Relaxed surfaces of KCs2BrB6O10 (Cm)

Miller indices refer to the conventional cell with roughly a = 8.7 Å, b = 10.3 Å, c = 6.6 Å, beta = 105.0°. A slab's termination, or an adsorbate's site, needn't be the most stable one. Unless it was free, the lattice is the bulk crystal's, which may come from another functional.

A (001) slab (12 B, 2 Br, 4 Cs, 2 K and 20 O atoms), relaxed in r2SCAN with the first 18 atoms held:
40
Lattice="6.7163 0 0 -1.0607 6.632 0 0 0 27.658" pbc="T T F"
B 5.147 6.036 11.789
Br 1.839 2.157 12.042
Cs 5.228 2.798 12.532
Cs 1.937 5.604 12.532
O 4.951 5.805 13.125
B 5.191 6.087 14.533
O 5.895 0.835 14.856
O -0.107 5.952 14.856
B 4.712 1.243 15.389
K 1.607 1.884 15.416
B 0.484 4.85 15.389
O 4.321 5.068 15.371
O 4.347 2.566 15.516
O 1.847 4.697 15.516
O 3.77 0.297 15.7
O -0.302 3.77 15.7
B 4.997 3.792 16
B 2.955 5.533 16
O 2.223 0.836 8.59
O 0.475 2.327 8.59
B 0.876 1.027 8.751
B 5.949 2.77 9.024
B 1.795 6.312 9.024
O 5.648 6.623 9.05
O 5.627 4.091 9.086
O 3.151 6.203 9.086
K 2.914 3.417 9.253
O 5.03 1.821 9.353
O 1.003 5.254 9.353
B 5.233 0.422 9.669
B -0.41 5.233 9.669
O 5.349 0.216 11.072
O -0.631 5.316 11.072
O 4.843 3.849 17.414
O 3.036 5.39 17.414
B 3.853 4.518 18.16
Br 0.838 0.983 18.362
Cs 4.218 1.281 19.255
Cs 0.599 4.367 19.255
O 3.691 4.328 19.449

A (110) slab (12 B, 2 Br, 4 Cs, 2 K and 20 O atoms), relaxed in r2SCAN with the first 19 atoms held:
40
Lattice="6.6257 0 0 1.2599 6.5971 0 0 0 28.0926" pbc="T T F"
O 1.23 5.094 11.604
B 1.872 6.175 12.122
Br 4.372 3.05 12.262
K 1.079 2.651 12.752
Cs 5.323 6.256 12.997
O 1.771 6.567 13.439
O 1.295 4.553 14.654
B 1.842 5.891 14.742
O 3.247 5.786 15.128
O 0.511 2.514 15.516
B 7.238 3.883 15.636
Cs 4.064 3.01 15.732
O 6.452 0.126 15.845
B 2.655 0.01 15.986
O 5.282 6.547 16.061
B 0.582 1.373 16.439
O 1.987 1.016 16.619
O 6.596 4.607 16.592
B 6.522 6.065 16.651
O 2.775 3.221 8.401
O 4.59 4.644 8.585
B 3.257 4.436 8.802
Cs 5.357 1.77 9.039
O 1.717 1.214 9.058
B 1.85 2.561 9.212
O 2.464 5.359 9.463
O 6.636 5.394 9.537
B 5.287 5.475 9.465
B 1.904 0.135 10.018
O 1.106 3.323 10.049
O 4.585 6.429 10.114
B 1.106 4.768 10.226
O 1.318 0.408 11.265
O 6.621 1.753 17.661
O 6.586 6.413 18.028
B 5.898 0.966 18.59
Br 3.13 4.364 18.767
K 6.433 3.94 19.262
Cs 2.73 1.008 19.807
O 5.738 1.349 19.83

A (111) slab (18 B, 3 Br, 6 Cs, 3 K and 30 O atoms), relaxed in r2SCAN with the first 20 atoms held:
60
Lattice="6.7163 0 0 -0.1822 10.2797 0 0 0 27.8858" pbc="T T F"
O 3.062 6.39 12.282
Br 4.143 0.183 12.5
B 1.645 6.557 12.531
B 3.848 5.348 12.704
O 5.212 5.546 12.709
B 1.839 3.846 12.793
O 0.969 5.165 12.823
O 3.258 4.151 12.965
Cs 0.633 10.26 13.281
B 6.32 5.187 13.605
O 1.485 7.402 13.711
O 1.482 2.96 13.899
O 6.074 3.903 14.232
B 0.3 2.967 14.571
O 6.407 6.198 14.655
B 0.553 7.253 14.695
K 3.91 2.479 14.987
Cs 4.058 8.052 15.013
O 6.65 2.004 15.486
O 0.356 8.259 15.604
O 4.49 1.33 8.413
Br 5.44 5.741 8.444
B 5.297 0.218 8.608
O 6.636 0.361 8.563
Cs 2.08 5.298 8.801
B 3.222 1.303 8.91
O 4.49 9.307 8.944
O 2.533 0.078 8.96
B 3.162 9.244 9.251
O 2.673 2.395 9.472
B 0.753 0.124 9.669
O 2.631 8.161 9.852
O 0.506 9.153 10.25
O 0.919 1.203 10.54
B 1.39 8.152 10.529
B 1.747 2.284 10.554
Cs 5.331 3.148 11.063
K 5.088 7.653 11.177
O 1.016 7.163 11.332
O 1.654 3.282 11.408
O 2.02 1.14 16.129
O 4.19 0.322 16.449
Br 2.941 5.158 16.519
B 2.836 0.14 16.585
B 0.644 1.291 16.595
O 6.491 10.224 16.746
B 0.63 8.965 16.901
O 2.069 9.259 16.99
B 5.06 10.226 17.459
O 0.585 2.003 17.817
Cs 6.36 5.005 17.81
O 4.781 8.905 17.89
O 0.303 8.184 18.037
O 5.264 0.922 18.487
B 5.7 8.046 18.529
B 6.202 1.938 18.727
K 2.783 7.615 19.071
O 5.326 7.134 19.382
Cs 3.053 2.651 19.659
O 6.046 2.833 19.668
